Relaxed structures from a DFT study of Ru (P63/mmc); under a constant hydrostatic pressure of 4 GPa, in shear on (0001) along [1-100]

They can include metastable forms, forms that only their symmetry keeps from distorting, and reference structures, such as a clean host or a free molecule. Many lattices were held, and may come from another functional.

The crystal (Ru), relaxed in r2SCAN with the lattice free, under a hydrostatic pressure of 4 GPa:
{"group": "P6_3/mmc", "cell": {"a": 2.693, "c": 4.246}, "sites": [["Ru", "2c", "1/3", "2/3", 0.25]]}

The crystal (Ru), relaxed in r2SCAN with its shear strain held at 1.4% and its other strains free, under a hydrostatic pressure of 4 GPa:
{"group": "C2/m", "cell": {"a": 4.665, "b": 2.693, "c": 4.247, "beta": 90.8}, "sites": [["Ru", "4i", 0.1667, 0.5, 0.25]]}

The crystal (Ru), relaxed in r2SCAN with its shear strain held at 3.5% and its other strains free, under a hydrostatic pressure of 4 GPa:
{"group": "C2/m", "cell": {"a": 4.664, "b": 2.693, "c": 4.253, "beta": 92.0}, "sites": [["Ru", "4i", 0.1671, 0.5, 0.25]]}

The crystal (Ru), relaxed in r2SCAN with its shear strain held at 7% and its other strains free, under a hydrostatic pressure of 4 GPa:
{"group": "C2/m", "cell": {"a": 4.661, "b": 2.693, "c": 4.273, "beta": 93.99}, "sites": [["Ru", "4i", 0.1684, 0.5, 0.2499]]}

The crystal (Ru), relaxed in r2SCAN with its shear strain held at 10.5% and its other strains free, under a hydrostatic pressure of 4 GPa:
{"group": "C2/m", "cell": {"a": 4.658, "b": 2.691, "c": 4.304, "beta": 95.94}, "sites": [["Ru", "4i", 0.1715, 0.5, 0.249]]}

The crystal (Ru), relaxed in r2SCAN with its shear strain held at 14% and its other strains free, under a hydrostatic pressure of 4 GPa:
{"group": "C2/m", "cell": {"a": 4.658, "b": 2.686, "c": 4.347, "beta": 97.86}, "sites": [["Ru", "4i", 0.1773, 0.5, 0.2467]]}

The crystal (Ru), relaxed in r2SCAN with its shear strain held at 17.5% and its other strains free, under a hydrostatic pressure of 4 GPa:
{"group": "C2/m", "cell": {"a": 4.646, "b": 2.679, "c": 4.411, "beta": 99.7}, "sites": [["Ru", "4i", 0.1898, 0.5, 0.2419]]}

The crystal (Ru), relaxed in r2SCAN with its shear strain held at 12.25% and its other strains free, under a hydrostatic pressure of 4 GPa:
{"group": "C2/m", "cell": {"a": 4.659, "b": 2.689, "c": 4.324, "beta": 96.91}, "sites": [["Ru", "4i", 0.1738, 0.5, 0.7481]]}

The crystal (Ru), relaxed in PBEsol with the lattice free, under a hydrostatic pressure of 4 GPa:
{"group": "P6_3/mmc", "cell": {"a": 2.681, "c": 4.232}, "sites": [["Ru", "2c", "1/3", "2/3", 0.25]]}

The crystal (Ru), relaxed in PBEsol with its shear strain held at 1.4% and its other strains free, under a hydrostatic pressure of 4 GPa:
{"group": "C2/m", "cell": {"a": 4.644, "b": 2.681, "c": 4.234, "beta": 90.8}, "sites": [["Ru", "4i", 0.1667, 0.5, 0.25]]}

The crystal (Ru), relaxed in PBEsol with its shear strain held at 3.5% and its other strains free, under a hydrostatic pressure of 4 GPa:
{"group": "C2/m", "cell": {"a": 4.643, "b": 2.681, "c": 4.239, "beta": 92.0}, "sites": [["Ru", "4i", 0.1671, 0.5, 0.25]]}

The crystal (Ru), relaxed in PBEsol with its shear strain held at 7% and its other strains free, under a hydrostatic pressure of 4 GPa:
{"group": "C2/m", "cell": {"a": 4.64, "b": 2.681, "c": 4.26, "beta": 93.99}, "sites": [["Ru", "4i", 0.1684, 0.5, 0.2498]]}

The crystal (Ru), relaxed in PBEsol with its shear strain held at 10.5% and its other strains free, under a hydrostatic pressure of 4 GPa:
{"group": "C2/m", "cell": {"a": 4.636, "b": 2.679, "c": 4.292, "beta": 95.94}, "sites": [["Ru", "4i", 0.1715, 0.5, 0.249]]}

The crystal (Ru), relaxed in PBEsol with its shear strain held at 14% and its other strains free, under a hydrostatic pressure of 4 GPa:
{"group": "C2/m", "cell": {"a": 4.636, "b": 2.674, "c": 4.335, "beta": 97.86}, "sites": [["Ru", "4i", 0.1775, 0.5, 0.2467]]}

The crystal (Ru), relaxed in PBEsol with its shear strain held at 17.5% and its other strains free, under a hydrostatic pressure of 4 GPa:
{"group": "C2/m", "cell": {"a": 4.623, "b": 2.667, "c": 4.398, "beta": 99.7}, "sites": [["Ru", "4i", 0.1903, 0.5, 0.2419]]}

The crystal (Ru), relaxed in PBEsol with its shear strain held at 12.25% and its other strains free, under a hydrostatic pressure of 4 GPa:
{"group": "C2/m", "cell": {"a": 4.637, "b": 2.677, "c": 4.311, "beta": 96.91}, "sites": [["Ru", "4i", 0.1739, 0.5, 0.2481]]}

The crystal (Ru), relaxed in RPBE with the lattice free, under a hydrostatic pressure of 4 GPa:
{"group": "P6_3/mmc", "cell": {"a": 2.722, "c": 4.294}, "sites": [["Ru", "2c", "1/3", "2/3", 0.25]]}

The crystal (Ru), relaxed in RPBE with its shear strain held at 1.4% and its other strains free, under a hydrostatic pressure of 4 GPa:
{"group": "C2/m", "cell": {"a": 4.715, "b": 2.722, "c": 4.295, "beta": 90.8}, "sites": [["Ru", "4i", 0.1667, 0.5, 0.25]]}

The crystal (Ru), relaxed in RPBE with its shear strain held at 3.5% and its other strains free, under a hydrostatic pressure of 4 GPa:
{"group": "C2/m", "cell": {"a": 4.714, "b": 2.722, "c": 4.301, "beta": 92.0}, "sites": [["Ru", "4i", 0.1671, 0.5, 0.75]]}

The crystal (Ru), relaxed in RPBE with its shear strain held at 7% and its other strains free, under a hydrostatic pressure of 4 GPa:
{"group": "C2/m", "cell": {"a": 4.711, "b": 2.722, "c": 4.322, "beta": 93.99}, "sites": [["Ru", "4i", 0.1684, 0.5, 0.2499]]}

The crystal (Ru), relaxed in RPBE with its shear strain held at 10.5% and its other strains free, under a hydrostatic pressure of 4 GPa:
{"group": "C2/m", "cell": {"a": 4.709, "b": 2.721, "c": 4.354, "beta": 95.94}, "sites": [["Ru", "4i", 0.1716, 0.5, 0.249]]}

The crystal (Ru), relaxed in RPBE with its shear strain held at 14% and its other strains free, under a hydrostatic pressure of 4 GPa:
{"group": "C2/m", "cell": {"a": 4.709, "b": 2.715, "c": 4.398, "beta": 97.86}, "sites": [["Ru", "4i", 0.1776, 0.5, 0.2465]]}

The crystal (Ru), relaxed in RPBE with its shear strain held at 17.5% and its other strains free, under a hydrostatic pressure of 4 GPa:
{"group": "C2/m", "cell": {"a": 4.697, "b": 2.708, "c": 4.463, "beta": 99.69}, "sites": [["Ru", "4i", 0.1901, 0.5, 0.2417]]}

The crystal (Ru), relaxed in RPBE with its shear strain held at 12.25% and its other strains free, under a hydrostatic pressure of 4 GPa:
{"group": "C2/m", "cell": {"a": 4.71, "b": 2.718, "c": 4.374, "beta": 96.91}, "sites": [["Ru", "4i", 0.174, 0.5, 0.748]]}
